Relaxed point defects in ZnO2 (Pnnm)

Each is one defect in a periodic cell, named by the atoms that it adds and removes. Nearby atoms may have rearranged, and its site needn't be the most stable one. Unless it was free, the lattice is the bulk crystal's, which may come from another functional.

One interstitial Zn atom (O48Zn25, charge -5, atomic moments summing to 0.9 μB), loosely relaxed in r2SCAN:
73
Lattice="-7.7014 4.8587 3.1419 -7.7014 -4.8587 3.1419 7.7014 0 6.2839" pbc="T T T"
O -1.444 0.42 1.431
O -2.614 -0.481 1.46
Zn -0.02 -0.036 3.035
O -6.786 -3.204 3.128
Zn -3.802 0.148 3.137
O -7.251 1.792 3.109
O -2.902 1.786 3.08
O -3.065 -2.574 3.186
O -4.309 -1.778 3.175
O -4.776 3.223 3.156
Zn -5.727 -2.484 4.649
Zn -1.917 2.339 4.576
Zn -5.84 2.495 4.649
O -6.883 4.117 4.64
O -4.658 -4.095 4.702
Zn -9.631 -2.419 4.712
O -6.311 -0.477 4.717
O 1.308 -0.44 4.688
O -1.217 0.339 4.715
O 2.494 0.449 4.714
O -5.178 0.502 4.727
Zn -9.632 2.435 4.712
Zn -1.934 -2.432 4.848
O -2.473 -0.441 4.803
O -8.94 0.496 4.827
O -10.112 -0.402 4.855
O -0.665 2.745 6.111
Zn -3.899 -4.825 6.234
O 0.562 1.915 6.197
O -3.282 2.014 6.221
O -7.018 -2.897 6.277
O 0.632 -2.862 6.297
O -8.163 -1.953 6.278
O -0.578 -1.996 6.345
Zn -13.484 0.009 6.284
Zn -7.617 -0.014 6.285
Zn 0.007 -0.033 6.302
Zn 3.766 0.027 6.286
Zn -3.868 0.052 6.269
O -4.492 2.88 6.272
O -4.421 -1.898 6.371
Zn -11.167 0.153 6.383
O -7.076 1.944 6.367
O -8.316 2.755 6.435
O -3.193 -2.728 6.455
Zn -1.926 2.448 7.716
O -1.52 -4.334 7.776
O 1.321 -0.484 7.839
O -1.387 0.459 7.767
O -2.659 4.43 7.774
Zn 1.982 -2.477 7.919
Zn -5.78 -2.42 7.855
O -10.04 -0.507 7.935
O -6.35 -0.431 7.859
O -2.644 -0.322 7.854
O -8.9 0.445 7.934
O -5.164 0.459 7.885
O 2.456 0.493 7.85
Zn -5.78 2.438 7.855
Zn 1.868 2.497 7.918
Zn -1.939 -2.321 7.988
O -3.244 2.118 9.273
O -4.483 2.93 9.343
Zn -0.394 4.713 9.329
O -3.396 -2.89 9.43
O -4.542 -1.947 9.434
Zn -0.052 -0.136 9.43
O -0.795 2.587 9.38
O -0.955 -1.77 9.486
Zn -7.664 -0.015 9.474
Zn -3.838 0.049 9.538
O -6.904 -0.748 11.006
O -4.68 0.758 11.072

One interstitial O atom (O49Zn24, charge -2), loosely relaxed in r2SCAN:
73
Lattice="-7.7014 4.8587 3.1419 -7.7014 -4.8587 3.1419 7.7014 0 6.2839" pbc="T T T"
O -1.256 0.499 1.546
O -2.453 -0.388 1.571
O -5.518 -3.93 3.134
O -3.141 -2.713 3.136
O -7.34 -2.645 3.145
O -4.3 -1.791 3.149
Zn -3.8 0.089 3.127
O -7.076 2.007 3.142
O -3.235 2.034 3.128
O -4.443 2.919 3.142
Zn -7.675 0.033 3.151
Zn -0.018 0.013 3.198
Zn 3.885 -0.059 3.291
Zn -5.73 -2.597 4.59
Zn -9.638 -2.403 4.701
Zn -1.925 -2.42 4.732
O -6.352 -0.454 4.679
O -10.286 -0.359 4.745
O -2.499 -0.404 4.697
O -9.054 0.486 4.739
O -5.184 0.469 4.67
O -1.296 0.464 4.743
Zn -1.939 2.447 4.71
Zn -9.568 2.494 4.71
O 1.348 -0.476 4.814
Zn -5.745 2.425 4.758
O 2.521 0.423 4.949
O -6.413 4.272 4.968
O -5.432 -4.478 5.499
O -7.154 -2.835 6.249
O -4.455 -2.026 6.24
Zn -7.69 -0.009 6.24
Zn -3.861 -0.035 6.194
O 0.576 1.965 6.22
O -0.631 2.834 6.245
O -3.24 -2.889 6.297
O 0.549 -2.854 6.315
O -0.646 -1.96 6.287
O -8.357 -1.948 6.294
Zn 0.037 -0.024 6.327
Zn -15.037 0.097 6.272
Zn -11.562 0.108 6.301
O -7.096 1.959 6.348
O -3.208 1.956 6.294
O -8.293 2.838 6.343
O -4.414 2.818 6.345
Zn 3.876 -0.049 6.373
O -5.189 0.422 7.628
O -6.372 -0.464 7.745
Zn -5.792 -2.469 7.787
O -2.525 -0.403 7.784
O -9.06 0.426 7.847
O -1.321 0.47 7.839
Zn 1.952 2.423 7.808
O -1.288 -4.41 7.862
Zn -1.927 -2.449 7.86
O 1.357 -0.464 7.887
O -10.292 -0.419 7.866
O 2.52 0.465 7.888
Zn -5.769 2.379 7.931
Zn -1.877 2.451 7.869
O -2.484 4.414 7.903
Zn 1.981 -2.605 7.969
Zn -3.789 -0.049 9.316
O -3.252 -2.931 9.411
O -4.433 -2.036 9.367
O -0.844 -1.769 9.43
Zn -7.73 -0.001 9.355
O -3.2 1.983 9.423
O -0.529 2.953 9.427
O -4.426 2.832 9.48
O -5.442 0.372 10.188
O -6.425 -0.59 10.728

One interstitial O atom (O49Zn24, charge -4, atomic moments summing to 1.8 μB), loosely relaxed in r2SCAN:
73
Lattice="-7.7014 4.8587 3.1419 -7.7014 -4.8587 3.1419 7.7014 0 6.2839" pbc="T T T"
O -2.428 -0.442 1.625
O -1.258 0.47 1.619
Zn -3.852 0.046 3.097
O -7.077 1.981 3.138
O -4.431 2.925 3.147
O -3.199 -2.776 3.189
Zn -0.013 0.017 3.188
O -3.221 2.053 3.188
O -4.363 -1.866 3.314
Zn 3.887 -0.041 3.347
O -7.248 -2.616 3.421
Zn -9.686 -2.455 4.745
Zn -5.741 -2.493 4.715
Zn -1.942 -2.421 4.709
O -6.365 -0.414 4.714
O -2.534 -0.406 4.666
O 1.305 -0.439 4.719
O -5.178 0.475 4.7
O -1.329 0.458 4.737
Zn -5.791 2.439 4.69
Zn -9.624 2.468 4.693
O -10.283 -0.384 4.796
O -9.067 0.483 4.767
O 2.421 0.526 4.845
Zn -1.945 2.449 4.757
O -6.369 4.385 4.895
O -5.207 -4.448 5.15
O -13.256 0.807 5.928
O 0.588 -2.793 6.082
O -0.633 -1.954 6.135
Zn -3.846 -0.043 6.23
Zn -15.17 0.119 6.226
O -3.291 1.91 6.224
O 0.518 1.924 6.2
O -4.503 2.758 6.208
O -3.24 -2.864 6.297
O -7.12 -2.835 6.335
O -8.326 -1.968 6.336
O -4.453 -1.991 6.305
Zn 3.877 -0.086 6.303
Zn -7.701 0.009 6.255
Zn 0.019 -0.032 6.325
O -7.111 1.986 6.257
O -0.674 2.819 6.276
O -8.31 2.86 6.277
Zn -11.575 0.08 6.372
O -5.176 0.428 7.706
O -2.495 -0.46 7.802
O -6.392 -0.422 7.763
O -9.048 0.427 7.828
O 2.8 0.535 7.824
Zn 1.997 2.25 7.793
O -0.79 -4.11 7.918
Zn -1.782 -2.528 7.885
Zn 1.729 -2.494 7.942
Zn -5.802 -2.387 7.888
O 1.062 -0.644 7.866
O -10.271 -0.42 7.869
O -1.389 0.534 7.865
Zn -5.681 2.454 7.862
Zn -1.966 2.516 7.899
O -2.915 4.109 7.942
O -3.17 -2.9 9.349
O -4.364 -2.022 9.353
Zn -3.743 -0.082 9.35
Zn -7.837 0.04 9.446
Zn 0.027 0.03 9.398
O -0.535 2.927 9.446
O -0.761 -1.781 9.643
O -3.292 1.879 9.55
O -4.54 2.691 9.61
O -5.463 0.215 10.277
O -6.362 -0.837 10.524

One interstitial O atom (O49Zn24, charge -1, atomic moments summing to 0.9 μB), loosely relaxed in r2SCAN:
73
Lattice="-7.7014 4.8587 3.1419 -7.7014 -4.8587 3.1419 7.7014 0 6.2839" pbc="T T T"
O -1.272 0.488 1.548
O -2.474 -0.392 1.562
O -7.271 -2.706 3.141
O -3.16 -2.731 3.136
O -4.336 -1.827 3.149
Zn -7.689 0.04 3.15
Zn -3.804 0.074 3.132
O -7.078 2.008 3.142
O -3.232 2.025 3.133
O -4.44 2.905 3.141
Zn -0.048 0.013 3.2
Zn 3.874 -0.042 3.263
Zn -5.751 -2.504 4.611
Zn -9.633 -2.413 4.699
Zn -1.922 -2.412 4.731
O -10.258 -0.382 4.711
O -6.357 -0.443 4.686
O -2.511 -0.41 4.707
O -9.04 0.479 4.725
O -5.177 0.463 4.692
O -1.309 0.459 4.746
Zn -5.749 2.423 4.745
Zn -1.931 2.437 4.72
Zn -9.579 2.488 4.707
O 1.34 -0.453 4.777
O 2.529 0.432 4.859
O -6.431 4.299 4.952
O -5.385 -4.461 5.277
O -7.14 -2.838 6.249
O -4.459 -2.016 6.244
Zn -3.855 -0.02 6.229
O 0.58 1.971 6.233
O -3.249 -2.886 6.283
O 0.568 -2.856 6.32
O -8.342 -1.957 6.293
O -0.628 -1.97 6.289
Zn -11.45 0.041 6.291
Zn -7.689 -0.005 6.251
Zn 0.028 -0.014 6.315
Zn 3.868 -0.029 6.338
Zn -15.142 0.055 6.277
O -13.156 0.82 6.269
O -7.097 1.965 6.334
O -3.226 1.974 6.298
O -8.298 2.838 6.33
O -4.431 2.839 6.332
O -0.629 2.836 6.26
O -5.177 0.428 7.721
Zn -5.794 -2.448 7.805
O -6.375 -0.447 7.787
O -2.516 -0.42 7.801
O -9.053 0.434 7.845
O -1.319 0.461 7.846
Zn 1.944 2.414 7.818
O -1.3 -4.41 7.867
Zn -1.931 -2.444 7.851
O 1.348 -0.45 7.883
O -10.27 -0.426 7.878
O 2.527 0.457 7.873
Zn -5.782 2.406 7.912
Zn -1.896 2.441 7.872
O -2.494 4.415 7.896
Zn 1.96 -2.51 7.956
Zn -3.804 -0.036 9.32
O -3.251 -2.9 9.411
O -4.443 -2.017 9.383
O -0.764 -1.832 9.426
Zn -7.759 0.003 9.361
O -3.224 1.981 9.433
O -0.546 2.932 9.425
O -4.441 2.842 9.476
O -5.386 0.382 10.429
O -6.44 -0.569 10.742

One interstitial O atom (O49Zn24, charge -3, atomic moments summing to 2.7 μB), loosely relaxed in r2SCAN:
73
Lattice="-7.7014 4.8587 3.1419 -7.7014 -4.8587 3.1419 7.7014 0 6.2839" pbc="T T T"
O -2.429 -0.442 1.605
O -1.257 0.47 1.59
Zn -3.84 0.078 3.105
O -7.076 1.988 3.148
O -3.188 -2.765 3.171
Zn -0.023 0.013 3.183
O -3.213 2.071 3.198
O -4.428 2.937 3.177
O -7.295 -2.664 3.299
O -4.347 -1.843 3.263
Zn 3.88 -0.046 3.32
Zn -5.756 -2.517 4.639
Zn -9.687 -2.447 4.737
Zn -1.942 -2.417 4.716
O 1.301 -0.466 4.732
O -6.365 -0.433 4.708
O -2.528 -0.405 4.678
O -1.315 0.449 4.749
O -9.059 0.476 4.748
O -5.184 0.469 4.714
Zn -5.77 2.434 4.722
Zn -9.604 2.467 4.699
O -10.286 -0.377 4.771
O 2.455 0.456 4.847
Zn -1.934 2.437 4.755
O -6.383 4.357 4.898
O -5.252 -4.453 5.178
O -13.245 0.839 5.996
O 0.562 -2.857 6.206
O -0.651 -1.998 6.207
Zn -7.7 -0.008 6.248
Zn -3.856 -0.039 6.229
Zn -15.161 0.082 6.222
O 0.542 1.937 6.204
O -3.25 -2.876 6.288
O -7.12 -2.844 6.285
O -8.328 -1.977 6.319
O -4.462 -2.007 6.272
Zn 3.861 -0.06 6.335
Zn 0.024 -0.04 6.34
O -3.268 1.939 6.281
O -7.107 1.972 6.296
O -4.477 2.797 6.291
O -0.654 2.822 6.269
O -8.304 2.85 6.301
Zn -11.551 0.078 6.362
O -5.187 0.42 7.718
Zn -5.798 -2.431 7.838
O -6.393 -0.443 7.772
O -2.517 -0.442 7.792
O -9.053 0.427 7.831
Zn 1.983 2.292 7.8
O -0.998 -4.258 7.902
Zn -1.849 -2.503 7.871
O 1.086 -0.632 7.866
O -10.273 -0.425 7.881
O -1.384 0.517 7.853
O 2.796 0.58 7.852
Zn -5.758 2.411 7.891
Zn -1.937 2.5 7.898
O -2.741 4.25 7.943
Zn 1.849 -2.433 7.956
O -4.4 -2.013 9.333
Zn -3.762 -0.069 9.334
O -3.207 -2.888 9.353
Zn -7.809 0.003 9.396
Zn 0.03 0.02 9.391
O -0.535 2.927 9.445
O -3.265 1.918 9.488
O -4.496 2.757 9.538
O -0.798 -1.81 9.565
O -5.439 0.266 10.329
O -6.386 -0.753 10.602

One interstitial O atom (O49Zn24, charge -5, atomic moments summing to 0.9 μB), loosely relaxed in r2SCAN:
73
Lattice="-7.7014 4.8587 3.1419 -7.7014 -4.8587 3.1419 7.7014 0 6.2839" pbc="T T T"
O -2.349 -0.514 1.634
O -1.227 0.453 1.56
O -5.559 -3.76 2.773
Zn 0.007 0.039 3.141
O -3.155 -2.77 3.189
Zn -3.754 0.123 3.161
O -7.151 1.892 3.25
Zn 3.942 -0.019 3.346
O -3.123 2.126 3.329
O -4.363 2.945 3.28
O -7.415 -2.638 3.419
O -4.229 -1.768 3.363
Zn -5.727 -2.542 4.54
Zn -9.859 -2.528 4.718
Zn -1.928 -2.426 4.677
O -6.348 -0.451 4.663
O -2.478 -0.366 4.719
O 1.32 -0.443 4.688
O -9.159 0.436 4.746
O -5.18 0.468 4.747
Zn -9.625 2.412 4.715
Zn -5.761 2.427 4.683
O -10.405 -0.393 4.811
O -1.26 0.487 4.758
O 2.48 0.465 4.846
Zn -1.863 2.507 4.799
O -6.332 4.369 4.868
O -5.161 -4.485 5.153
O 0.546 -2.811 6.117
O -0.684 -1.988 6.137
Zn -7.739 -0.023 6.149
O -4.443 -2.003 6.24
Zn -15.068 0.153 6.183
O 0.561 1.968 6.151
O -7.071 -2.852 6.279
O -3.226 -2.86 6.256
O -8.293 -2.003 6.312
Zn -3.846 -0.026 6.259
Zn 0.008 -0.029 6.322
O -7.091 1.972 6.264
O -3.24 1.96 6.303
O -4.449 2.818 6.286
O -8.266 2.875 6.283
O -0.597 2.895 6.303
Zn 3.894 -0.068 6.376
Zn -11.723 0.108 6.375
O -6.384 -0.442 7.575
O -5.212 0.453 7.709
O -0.941 -4.232 7.843
Zn -5.752 -2.397 7.811
Zn -1.789 -2.44 7.849
O 0.929 -0.65 7.831
O -2.583 -0.407 7.844
O -9.003 0.436 7.81
O -1.452 0.556 7.845
Zn 1.918 2.054 7.783
Zn -5.759 2.447 7.838
Zn 1.782 -2.316 7.922
O -10.246 -0.38 7.894
O 3.112 0.705 7.897
Zn -1.913 2.504 7.947
O -2.701 4.253 7.981
O -3.189 -2.9 9.2
O -4.376 -2.019 9.26
Zn -3.97 -0.055 9.446
Zn -7.691 0.034 9.36
Zn -0.021 -0.043 9.355
O -3.338 1.88 9.497
O -4.537 2.763 9.505
O -0.587 2.859 9.521
O -0.93 -1.797 9.651
O -5.877 -0.204 10.059
O -6.306 -1.027 11.193

One interstitial O atom (O49Zn24, charge +1, atomic moments summing to 0.9 μB), loosely relaxed in r2SCAN:
73
Lattice="-7.7014 4.8587 3.1419 -7.7014 -4.8587 3.1419 7.7014 0 6.2839" pbc="T T T"
O -2.532 -0.432 1.588
O -1.331 0.439 1.596
Zn -7.715 -4.829 3.179
O -7.137 -2.827 3.155
O -3.212 -2.781 3.246
Zn -7.741 0.024 3.192
Zn -3.83 0.043 3.173
Zn 0.011 0 3.161
Zn 3.827 0 3.206
O -7.131 1.982 3.207
O -3.259 2.013 3.158
O -4.463 2.89 3.152
O -4.396 -1.909 3.27
Zn -9.63 -2.431 4.745
Zn -5.77 -2.432 4.741
O 1.327 -0.459 4.735
O -10.263 -0.442 4.726
O -6.385 -0.434 4.72
O -2.525 -0.424 4.715
O -1.33 0.446 4.716
O -5.2 0.461 4.716
Zn -1.934 2.414 4.728
Zn -5.792 2.451 4.744
O -6.377 4.441 4.73
O -5.176 -4.413 4.815
Zn -1.909 -2.398 4.772
O -9.072 0.448 4.752
O 2.509 0.434 4.773
Zn -9.651 2.44 4.753
O 0.583 1.964 6.25
O -7.111 -2.859 6.293
O -3.255 -2.869 6.323
O 0.586 -2.877 6.335
O -8.308 -1.983 6.296
O -4.451 -1.99 6.329
O -0.602 -1.985 6.324
Zn -7.683 0 6.295
Zn -3.875 0.005 6.256
Zn -0.027 0.006 6.265
Zn 3.867 -0.02 6.298
O -7.11 1.992 6.321
O -3.26 1.992 6.301
O -0.631 2.819 6.261
O -8.301 2.873 6.32
O -4.462 2.866 6.31
Zn -11.468 -0.01 6.405
O -2.496 -0.449 7.797
O -5.168 0.429 7.832
O -1.348 -4.415 7.873
Zn -5.778 -2.425 7.878
Zn -1.925 -2.443 7.878
Zn 1.886 -2.251 7.894
O -10.218 -0.435 7.906
O -6.368 -0.44 7.87
O 1.3 -0.38 7.875
O -1.311 0.439 7.862
O 2.538 0.431 7.877
O -9.032 0.452 7.855
Zn 1.911 2.326 7.883
Zn -5.784 2.399 7.887
Zn -1.916 2.43 7.87
O -2.533 4.413 7.875
Zn -3.719 -0.042 9.332
O -4.421 -2.013 9.448
Zn -7.806 -0.018 9.397
O -3.264 1.975 9.441
O -4.455 2.862 9.432
O -3.239 -2.895 9.45
O -0.637 -1.959 9.469
O -0.624 2.867 9.466
O -5.545 0.101 10.439
O -6.614 -0.706 10.984
O -5.046 0.876 11.483

Zn in place of one O atom (O47Zn25, charge +2), loosely relaxed in r2SCAN:
72
Lattice="-7.7014 4.8587 3.1419 -7.7014 -4.8587 3.1419 7.7014 0 6.2839" pbc="T T T"
O -2.588 -0.485 1.578
O -1.379 0.386 1.569
Zn -7.713 -0.142 3.146
Zn -3.865 0.057 3.144
O -7.086 1.897 3.148
O -3.263 2.032 3.117
O -4.47 2.906 3.142
Zn -6.476 -3.226 3.153
O -3.387 -2.862 3.176
O -4.623 -2.013 3.155
Zn -0.05 0.006 3.176
O -5.365 -4.264 4.567
Zn -9.552 -2.427 4.657
Zn -1.944 -2.399 4.743
O -10.263 -0.459 4.698
O -6.371 -0.421 4.743
O -2.562 -0.43 4.699
O 1.323 -0.429 4.702
O -9.048 0.4 4.702
O -5.162 0.449 4.745
O -1.36 0.45 4.709
O 2.516 0.464 4.669
Zn -5.801 2.43 4.683
Zn -1.944 2.445 4.686
O -6.508 4.477 4.66
Zn -9.698 2.361 4.767
Zn -5.62 -2.184 5.151
O 0.614 -2.86 6.218
Zn 3.88 0.088 6.246
O -7.153 2.004 6.225
O -3.273 2.043 6.242
O -4.474 2.922 6.201
Zn -3.819 -4.851 6.313
O -7.116 -2.851 6.328
O -3.198 -2.889 6.341
O -8.314 -1.975 6.278
O -0.576 -1.976 6.279
Zn -11.505 -0.03 6.281
Zn -7.747 0.028 6.301
Zn -0.018 0.025 6.259
Zn -3.802 0.069 6.315
O 0.59 2.01 6.337
O -8.361 2.871 6.277
O -0.616 2.878 6.286
O -4.328 -1.948 6.526
Zn 2.083 -2.198 7.429
Zn -5.804 2.43 7.707
O -2.479 -0.469 7.83
O -6.375 -0.433 7.847
O 1.35 -0.424 7.826
O 2.551 0.454 7.83
Zn -1.931 2.363 7.81
O -1.315 -4.45 7.873
Zn -1.796 -2.422 7.916
O -10.266 -0.411 7.87
O -1.276 0.398 7.865
O -9.068 0.471 7.86
O -5.18 0.459 7.892
Zn 1.919 2.442 7.892
O -2.517 4.394 7.87
Zn -5.788 -2.42 7.99
O -4.346 2.91 9.185
O -3.222 -2.82 9.434
O -0.346 -2.21 9.437
Zn -7.724 0.008 9.396
Zn -3.8 -0.021 9.376
O -3.23 1.958 9.39
O -0.664 2.645 9.445
Zn -0.313 4.519 9.438
O -4.434 -1.952 9.503
O -6.483 -0.382 11.056
O -5.354 0.605 11.162

Zn in place of one O atom (O47Zn25, charge -2), loosely relaxed in r2SCAN:
72
Lattice="-7.7014 4.8587 3.1419 -7.7014 -4.8587 3.1419 7.7014 0 6.2839" pbc="T T T"
O -0.696 0.916 1.386
O -2.885 -0.686 1.682
Zn -0.034 0.063 3
Zn -4.03 -0.141 3.076
O -3.266 1.934 3.098
O -7.118 1.976 3.099
O -4.444 2.849 3.097
O -5.602 -1.933 3.17
Zn -7.078 -2.481 4.241
Zn -4.534 -2.619 4.496
Zn -9.716 -2.486 4.628
O 1.31 -0.408 4.599
O -1.365 0.424 4.626
Zn -1.768 -2.468 4.695
O -2.55 -0.481 4.726
O -10.265 -0.445 4.701
O -5.177 0.389 4.715
O 2.538 0.431 4.729
O -9.098 0.473 4.7
Zn -5.762 2.369 4.661
Zn -1.948 2.388 4.69
O -6.266 4.328 4.695
O -6.53 -0.239 4.788
Zn -9.831 2.436 4.867
Zn -0.046 0.049 6.146
O 0.619 -2.871 6.248
O -0.577 -1.992 6.249
O -4.439 2.835 6.231
O -7.049 -2.729 6.332
O -4.342 -2.05 6.326
Zn -11.44 -0.06 6.279
Zn -3.861 0.014 6.267
Zn -7.775 0.06 6.299
O -7.087 2.02 6.264
O -3.236 1.972 6.271
O 0.585 2.022 6.257
O -8.247 2.948 6.26
O -0.629 2.871 6.3
O -3.126 -2.92 6.445
O -8.304 -1.923 6.389
Zn 3.903 -0.043 6.409
Zn -3.799 4.798 6.374
O -10.765 1.774 6.528
O 1.197 -0.331 7.641
Zn 1.974 -2.366 7.657
O -1.385 0.474 7.717
Zn -5.772 -2.428 7.83
O -2.58 -0.4 7.784
O -5.171 0.448 7.837
O 2.397 0.517 7.788
Zn -5.792 2.449 7.758
Zn 1.9 2.451 7.827
O -1.305 -4.438 7.855
Zn -1.838 -2.374 7.937
O -6.368 -0.426 7.871
O -12.715 0.263 7.89
Zn -1.938 2.41 7.877
O -2.503 4.395 7.91
O -10.156 -0.494 7.967
O -8.947 0.361 7.953
Zn -0.04 0.018 9.336
O -4.488 2.824 9.263
O -3.334 -2.895 9.404
O -4.501 -1.973 9.384
O -0.749 -1.77 9.374
Zn -7.667 -0.037 9.444
Zn -3.842 -0.024 9.406
O -3.301 1.943 9.358
Zn -0.074 4.682 9.423
O -0.659 2.799 9.478
O -6.416 -0.415 11.037
O -5.185 0.431 10.99

Zn in place of one O atom (O47Zn25, charge -4), loosely relaxed in r2SCAN:
72
Lattice="-7.7014 4.8587 3.1419 -7.7014 -4.8587 3.1419 7.7014 0 6.2839" pbc="T T T"
O -2.801 -0.726 1.473
O -0.738 0.917 1.453
Zn -3.965 -0.758 3.04
Zn 0.038 0.048 2.967
O -5.657 -2.209 3.127
O -7.079 1.943 3.141
O -3.196 2.036 3.105
O -4.371 2.951 3.123
Zn -7.646 0.006 3.153
Zn -7.312 -3.13 3.29
O -3.152 -2.75 3.342
O 1.319 -0.393 4.604
O -5.08 0.346 4.601
O -1.318 0.487 4.582
Zn -5.695 2.456 4.586
Zn -1.917 2.462 4.646
Zn -9.642 -2.373 4.725
Zn -1.862 -2.44 4.707
O -2.493 -0.424 4.664
O -6.191 4.412 4.742
O 2.506 0.491 4.751
Zn -9.744 2.366 4.842
O -5.003 -4.428 4.908
O -6.365 -0.373 4.856
O -10.254 -0.35 4.87
O -9.027 0.486 4.853
Zn -5.588 -2.417 5.007
O 0.631 -2.765 6.009
O -0.565 -1.907 6.141
Zn -0.042 0.068 6.148
Zn -3.811 0.034 6.192
O -7.025 2.015 6.163
O -3.228 1.969 6.183
O -4.422 2.837 6.157
O -8.196 2.927 6.247
Zn 6.363 -0.248 6.298
Zn 3.739 -0.114 6.302
O 0.599 2.005 6.317
O -0.593 2.895 6.296
O -3.135 -2.859 6.405
O -4.329 -1.973 6.439
O -8.189 -1.893 6.395
Zn -7.69 0.077 6.373
Zn -11.563 0.279 6.355
Zn -3.68 4.829 6.436
O -6.984 -2.753 6.451
Zn 1.867 -2.52 7.558
O -2.555 -0.39 7.738
O 1.2 -0.386 7.683
O -1.365 0.493 7.712
Zn -5.729 2.458 7.67
O -5.124 0.434 7.81
Zn -1.995 2.404 7.815
Zn -1.806 -2.366 7.912
O -10.148 -0.412 7.919
O -6.354 -0.394 7.9
O 2.456 0.389 7.869
Zn 2.016 2.371 7.919
Zn -5.75 -2.36 8.004
O -8.928 0.431 8.014
O -2.664 4.216 7.956
O -0.567 -3.895 8.065
O -4.524 2.697 9.293
O -3.255 -2.97 9.385
Zn -3.754 -0.082 9.43
O -3.302 1.874 9.374
O -4.396 -2.019 9.468
O -0.864 -1.624 9.487
O -0.681 2.685 9.468
Zn -7.674 0.022 9.621
O -6.218 -0.611 10.861
O -5.118 0.375 10.925

Zn in place of one O atom (O47Zn25, charge +1, atomic moments summing to 0.8 μB), loosely relaxed in r2SCAN:
72
Lattice="-7.7014 4.8587 3.1419 -7.7014 -4.8587 3.1419 7.7014 0 6.2839" pbc="T T T"
O -2.516 -0.448 1.55
O -1.307 0.431 1.536
Zn -3.835 0.025 3.128
Zn -0.007 0.007 3.148
O -7.077 1.934 3.145
O -3.253 2.003 3.137
O -4.468 2.862 3.145
O -3.266 -2.857 3.179
Zn -7.144 -2.834 3.171
O -4.471 -1.993 3.155
O -5.172 -4.417 4.732
Zn -9.707 -2.378 4.711
Zn -1.887 -2.421 4.731
O -6.369 -0.49 4.697
O -2.527 -0.442 4.685
O 1.325 -0.444 4.711
O -5.176 0.407 4.707
O -1.328 0.44 4.697
O 2.52 0.442 4.7
Zn -5.76 2.406 4.717
Zn -1.908 2.437 4.704
O -6.375 4.425 4.719
O -10.289 -0.373 4.764
O -9.068 0.47 4.776
Zn -9.656 2.419 4.754
Zn -5.542 -2.382 4.912
O -7.089 -2.86 6.249
O -3.254 2.017 6.248
O -3.205 -2.878 6.315
O 0.627 -2.867 6.303
O -8.297 -1.996 6.271
O -0.576 -1.996 6.302
Zn -11.559 -0.003 6.317
Zn -7.721 -0.007 6.279
Zn -0.002 -0.013 6.283
Zn 3.856 0.023 6.262
Zn -3.843 0.05 6.265
O -7.108 1.985 6.259
O 0.593 1.979 6.301
O -8.299 2.874 6.283
O -4.459 2.885 6.257
O -0.596 2.872 6.286
Zn -3.823 4.847 6.311
O -4.379 -1.974 6.406
Zn 2.143 -2.405 7.67
O -6.384 -0.44 7.836
O -2.558 -0.381 7.787
O -1.342 0.468 7.794
Zn -5.792 2.42 7.801
Zn -1.945 2.419 7.813
O -1.283 -4.423 7.895
Zn -5.804 -2.434 7.905
Zn -1.967 -2.38 7.876
O 1.337 -0.503 7.874
O -10.224 -0.433 7.876
O -9.026 0.448 7.874
O -5.184 0.442 7.851
O 2.529 0.396 7.855
Zn 1.936 2.398 7.856
O -2.493 4.419 7.873
O -4.391 2.885 9.317
O -3.309 -2.884 9.43
O -4.487 -1.985 9.448
O -0.892 -1.767 9.443
Zn -7.697 0.002 9.413
Zn -3.828 -0.024 9.396
Zn -0.096 0.036 9.426
O -3.217 1.984 9.403
O -0.623 2.742 9.433
Zn -0.041 4.579 9.421
O -6.377 -0.439 10.989
O -5.172 0.432 10.988

Zn in place of one O atom (O47Zn25, charge -3, atomic moments summing to 0.9 μB), loosely relaxed in r2SCAN:
72
Lattice="-7.7014 4.8587 3.1419 -7.7014 -4.8587 3.1419 7.7014 0 6.2839" pbc="T T T"
O -0.77 0.914 1.44
O -2.79 -0.729 1.482
Zn -3.972 -0.757 3.049
Zn 0.026 0.049 2.966
O -5.651 -2.215 3.13
Zn -7.648 0.017 3.145
O -7.087 1.954 3.144
O -3.189 2.057 3.097
O -4.365 2.954 3.121
Zn -7.297 -3.141 3.289
O -3.14 -2.767 3.314
O 1.319 -0.392 4.601
O -5.082 0.351 4.596
O -1.324 0.479 4.574
Zn -5.695 2.454 4.591
Zn -9.637 -2.355 4.719
Zn -1.861 -2.44 4.705
O -2.499 -0.43 4.658
O 2.505 0.482 4.748
Zn -1.906 2.461 4.659
O -6.184 4.427 4.739
O -6.371 -0.365 4.842
O -9.031 0.475 4.836
Zn -9.743 2.357 4.835
O -5.004 -4.423 4.906
O -10.245 -0.352 4.871
Zn -5.601 -2.394 5.012
O 0.636 -2.765 6.021
O -0.561 -1.908 6.145
Zn -0.047 0.069 6.146
Zn -3.81 0.032 6.196
O -7.03 2.014 6.16
O -3.23 1.969 6.182
O -4.419 2.842 6.156
O -8.199 2.926 6.236
Zn 6.348 -0.243 6.283
Zn 3.733 -0.11 6.304
O 0.601 2.006 6.325
O -0.588 2.898 6.306
O -3.136 -2.862 6.4
O -6.995 -2.758 6.443
O -4.329 -1.975 6.438
O -8.197 -1.896 6.387
Zn -7.681 0.073 6.377
Zn -11.559 0.264 6.363
Zn -3.681 4.829 6.446
Zn 1.881 -2.503 7.56
O -2.548 -0.4 7.745
O 1.204 -0.381 7.689
O -1.36 0.484 7.726
Zn -5.73 2.455 7.671
O -5.128 0.432 7.812
Zn -1.999 2.397 7.813
Zn -1.803 -2.37 7.906
O -10.153 -0.411 7.927
O -6.355 -0.398 7.906
O 2.455 0.391 7.876
Zn 2.008 2.371 7.913
Zn -5.752 -2.365 8
O -8.935 0.431 8.01
O -2.667 4.214 7.968
O -0.557 -3.906 8.066
O -4.517 2.698 9.294
O -3.251 -2.967 9.4
Zn -3.77 -0.081 9.414
O -3.298 1.872 9.381
O -4.394 -2.022 9.475
O -0.853 -1.624 9.495
O -0.686 2.691 9.472
Zn -7.67 0.021 9.613
O -6.214 -0.597 10.88
O -5.112 0.372 10.932
